Relaxed surfaces of Te3Be4Sb2 (I41/amd)

Miller indices refer to the conventional cell with roughly a = 4.1 Å, c = 51.1 Å. A slab's termination, or an adsorbate's site, needn't be the most stable one. Unless it was free, the lattice is the bulk crystal's, which may come from another functional.

A (101) slab (24 Be, 12 Sb and 18 Te atoms), relaxed in r2SCAN+rVV10:
54
Lattice="4.0771 0 0 -2.0386 25.6211 0 0 0 26.1196" pbc="T T F"
Te 0 9.891 7.199
Te 0 15.378 7.57
Sb 2.039 19.677 7.61
Be 2.039 8.726 7.654
Be 2.039 14.266 8.148
Te 2.039 25.192 8.41
Sb 0 5.016 8.643
Be 0 20.712 8.59
Be 2.039 0.593 9.121
Sb 2.039 6.844 9.14
Be 0 11.005 9.38
Te 2.039 12.37 9.583
Be 0 16.517 9.738
Sb 2.039 17.94 9.763
Te 0 22.343 10.351
Be 2.039 23.737 10.388
Be 0 3.694 10.721
Te 2.039 2.302 10.781
Be 2.039 8.083 11.248
Te 0 9.459 11.32
Be 2.039 13.637 11.683
Te 0 15.042 11.722
Sb 2.039 19.514 12.084
Be 0 20.818 12.266
Te 2.039 24.96 12.541
Be 2.039 0.717 12.695
Sb 0 4.787 12.914
Sb 2.039 6.645 13.205
Be 0 10.715 13.424
Te 2.039 12.093 13.578
Be 0 16.235 13.853
Sb 2.039 17.539 14.035
Te 0 22.011 14.398
Be 2.039 23.416 14.437
Te 2.039 1.973 14.799
Be 0 3.349 14.872
Te 0 9.13 15.338
Be 2.039 7.738 15.398
Be 2.039 13.316 15.731
Te 0 14.71 15.768
Sb 2.039 19.113 16.357
Be 0 20.536 16.382
Te 2.039 24.683 16.536
Be 2.039 0.427 16.74
Sb 0 4.587 16.98
Be 0 10.839 16.999
Sb 2.039 6.416 17.477
Be 0 16.341 17.529
Te 2.039 11.861 17.71
Be 2.039 22.787 17.972
Be 0 2.706 18.466
Sb 2.039 17.376 18.51
Te 0 21.675 18.55
Te 2.039 1.54 18.92

A (1 1 18) slab (48 Be, 24 Sb and 36 Te atoms), relaxed in r2SCAN+rVV10:
108
Lattice="5.7659 0 0 0 36.4075 0 0 0 24.7326" pbc="T T F"
Sb 5.763 3.942 6.895
Sb 4.328 22.146 6.895
Sb 3.998 6.098 7.031
Sb 0.327 24.302 7.031
Te 4.238 17.96 7.176
Te 0.086 36.164 7.176
Te 4.215 10.015 7.29
Te 4.226 13.976 7.296
Te 0.11 28.219 7.29
Te 0.098 32.18 7.296
Be 4.778 1.837 7.633
Be 5.313 20.041 7.633
Be 5.314 7.959 7.833
Be 4.776 26.163 7.833
Be 5.361 11.982 7.922
Be 5.365 15.971 7.869
Be 4.729 30.186 7.922
Be 4.725 34.175 7.869
Sb 2.854 1.775 9.079
Sb 1.471 19.979 9.079
Be 2.871 17.988 9.211
Be 1.453 36.192 9.211
Sb 1.399 4.143 9.296
Be 2.977 6.06 9.265
Be 2.874 9.973 9.327
Be 2.885 13.957 9.344
Sb 2.926 22.347 9.296
Be 1.347 24.263 9.265
Be 1.45 28.177 9.327
Be 1.439 32.16 9.344
Te 1.419 7.979 9.363
Te 1.442 11.975 9.424
Te 1.456 15.973 9.368
Te 2.906 26.183 9.363
Te 2.882 30.179 9.424
Te 2.868 34.177 9.368
Sb 4.31 17.907 11.177
Sb 0.014 36.11 11.177
Be 0.015 4.022 11.33
Te 4.31 5.983 11.325
Be 4.309 22.225 11.33
Te 0.014 24.187 11.325
Sb 4.324 2.07 11.433
Be 0.002 7.983 11.376
Te 4.3 9.961 11.365
Be 5.757 11.944 11.413
Te 4.314 13.955 11.393
Be 5.75 15.956 11.355
Sb 0 20.274 11.433
Be 4.323 26.186 11.376
Te 0.024 28.165 11.365
Be 4.333 30.148 11.413
Te 0.01 32.158 11.393
Be 4.34 34.16 11.355
Te 1.431 3.962 13.34
Be 2.874 5.972 13.319
Sb 1.441 15.846 13.3
Te 2.893 22.165 13.34
Be 1.45 24.176 13.319
Sb 2.883 34.05 13.3
Be 2.867 1.96 13.377
Te 1.417 7.955 13.367
Be 2.885 9.933 13.356
Te 1.427 11.933 13.407
Be 2.898 13.895 13.403
Be 1.457 20.164 13.377
Te 2.907 26.159 13.367
Be 1.44 28.137 13.356
Te 2.897 30.137 13.407
Be 1.427 32.098 13.403
Sb 1.427 0.009 13.556
Sb 2.897 18.213 13.556
Te 4.325 5.941 15.309
Te 5.765 24.145 15.309
Te 4.339 1.943 15.365
Be 0.002 3.96 15.389
Be 5.757 7.943 15.405
Te 4.302 9.937 15.37
Sb 4.282 13.773 15.436
Te 5.751 20.147 15.365
Be 4.322 22.163 15.389
Be 4.333 26.147 15.405
Te 0.023 28.141 15.37
Sb 0.043 31.977 15.436
Be 0.094 11.857 15.467
Be 4.336 18.132 15.521
Be 4.23 30.06 15.467
Be 5.754 36.336 15.521
Sb 5.736 16.141 15.654
Sb 4.354 34.345 15.654
Be 2.478 5.934 16.811
Be 1.846 24.138 16.811
Be 2.482 1.945 16.863
Be 2.431 9.957 16.9
Be 1.842 20.149 16.863
Be 1.893 28.161 16.9
Be 1.895 16.079 17.1
Be 2.43 34.283 17.1
Te 1.343 3.94 17.437
Te 1.332 7.901 17.442
Te 2.981 22.144 17.437
Te 2.993 26.105 17.442
Te 2.969 18.16 17.556
Te 1.355 36.363 17.556
Sb 1.115 11.818 17.702
Sb 3.21 30.022 17.702
Sb 2.88 13.974 17.838
Sb 1.445 32.178 17.838

A (103) slab (24 Be, 12 Sb and 18 Te atoms), relaxed in r2SCAN+rVV10:
54
Lattice="4.0771 0 0 -2.0386 26.2618 0 0 0 25.2254" pbc="T T F"
Te 2.039 25.242 7.047
Sb 2.039 17.971 7.072
Te 0 9.379 7.511
Be 0 16.806 7.688
Be 2.039 8.145 7.777
Be 0 26.106 7.9
Sb 0 4.329 8.159
Te 0 22.06 8.323
Be 2.039 23.383 8.701
Te 0 14.626 8.807
Sb 2.039 6.052 8.944
Be 2.039 13.446 9.136
Sb 2.039 19.025 9.629
Te 2.039 1.295 9.815
Be 0 10.09 9.846
Be 0 2.66 9.976
Be 0 20.423 10.022
Te 2.039 11.417 10.295
Te 2.039 24.352 11.032
Be 2.039 6.945 11.221
Be 0 15.521 11.217
Sb 2.039 16.81 11.371
Be 0 25.663 11.424
Te 0 8.285 11.518
Sb 0 3.42 12.312
Te 0 21.171 12.368
Be 2.039 12.338 12.6
Be 2.039 22.545 12.626
Sb 2.039 5.201 12.914
Te 0 13.712 12.857
Te 2.039 0.336 13.707
Be 0 9.219 13.801
Sb 2.039 18.073 13.854
Be 0 1.676 14.004
Be 0 19.362 14.008
Te 2.039 10.531 14.193
Te 2.039 23.466 14.931
Be 2.039 5.961 15.25
Be 0 14.46 15.203
Te 0 7.326 15.411
Be 0 24.793 15.38
Sb 2.039 15.858 15.597
Be 2.039 21.437 16.09
Sb 0 2.569 16.282
Te 0 20.257 16.418
Be 2.039 11.5 16.525
Te 0 12.823 16.903
Sb 2.039 4.292 17.066
Be 0 8.777 17.325
Be 0 0.476 17.448
Be 0 18.077 17.537
Te 0 25.504 17.714
Te 2.039 9.641 18.179
Sb 2.039 16.911 18.153

A (100) slab (48 Be, 24 Sb and 36 Te atoms), relaxed in r2SCAN+rVV10:
108
Lattice="4.0771 0 0 0 51.0797 0 0 0 24.4728" pbc="T T F"
Sb 2.039 18.398 6.715
Sb 0 45.452 6.715
Sb 0 5.453 7.047
Sb 2.039 7.317 7.047
Te 0 22.692 6.987
Te 0 28.13 6.968
Te 2.039 35.72 6.968
Te 2.039 41.157 6.987
Te 2.039 12.877 7.096
Te 0 50.972 7.096
Be 2.039 29.274 7.431
Be 0 34.575 7.431
Be 0 17.316 7.615
Be 2.039 23.749 7.644
Be 0 40.1 7.644
Be 2.039 46.533 7.615
Be 2.039 0.961 7.723
Be 0 11.809 7.723
Sb 2.039 19.978 8.987
Sb 0 43.872 8.987
Be 0 4.145 9.141
Be 2.039 8.625 9.141
Be 0 21.38 9.067
Be 0 26.908 9.122
Sb 2.039 30.983 9.103
Sb 0 32.867 9.103
Be 2.039 36.942 9.122
Be 2.039 42.469 9.067
Be 2.039 14.172 9.185
Te 2.039 25.541 9.219
Te 0 38.309 9.219
Be 0 49.678 9.185
Te 2.039 2.784 9.26
Te 0 9.986 9.26
Te 0 15.556 9.255
Te 2.039 48.294 9.255
Sb 0 5.442 11.199
Sb 2.039 7.328 11.199
Te 2.039 12.786 11.249
Sb 2.039 18.241 11.191
Te 0 22.72 11.154
Be 2.039 24.113 11.224
Te 0 28.323 11.161
Be 2.039 29.715 11.194
Be 0 34.134 11.194
Te 2.039 35.527 11.161
Be 0 39.737 11.224
Te 2.039 41.13 11.154
Sb 0 45.609 11.191
Te 0 51.064 11.249
Be 2.039 1.365 11.301
Be 0 11.405 11.301
Be 0 16.939 11.276
Be 2.039 46.911 11.276
Be 2.039 14.197 13.249
Be 0 21.371 13.197
Te 2.039 25.524 13.224
Be 0 26.905 13.172
Be 2.039 36.945 13.172
Te 0 38.325 13.224
Be 2.039 42.479 13.197
Be 0 49.653 13.249
Te 2.039 2.783 13.312
Be 0 4.176 13.279
Be 2.039 8.594 13.279
Te 0 9.987 13.312
Te 0 15.59 13.319
Sb 2.039 20.069 13.282
Sb 2.039 30.982 13.274
Sb 0 32.868 13.274
Sb 0 43.781 13.282
Te 2.039 48.26 13.319
Te 0 22.754 15.218
Te 0 28.324 15.212
Te 2.039 35.526 15.212
Te 2.039 41.096 15.218
Te 0 0.001 15.254
Te 2.039 12.769 15.254
Be 2.039 24.138 15.288
Be 2.039 29.685 15.332
Be 0 34.165 15.332
Be 0 39.711 15.288
Be 2.039 1.368 15.351
Sb 0 5.443 15.37
Sb 2.039 7.327 15.37
Be 0 11.402 15.351
Be 0 16.929 15.406
Be 2.039 46.92 15.406
Sb 2.039 18.332 15.485
Sb 0 45.518 15.485
Be 2.039 14.56 16.829
Be 0 26.501 16.75
Be 2.039 37.348 16.75
Be 0 49.289 16.829
Be 0 20.994 16.858
Be 2.039 42.856 16.858
Be 0 3.735 17.042
Be 2.039 9.035 17.042
Te 2.039 25.432 17.377
Sb 2.039 30.992 17.426
Sb 0 32.857 17.426
Te 0 38.417 17.377
Te 2.039 2.59 17.505
Te 0 10.18 17.505
Te 0 15.617 17.485
Te 2.039 48.232 17.485
Sb 2.039 19.912 17.758
Sb 0 43.937 17.758
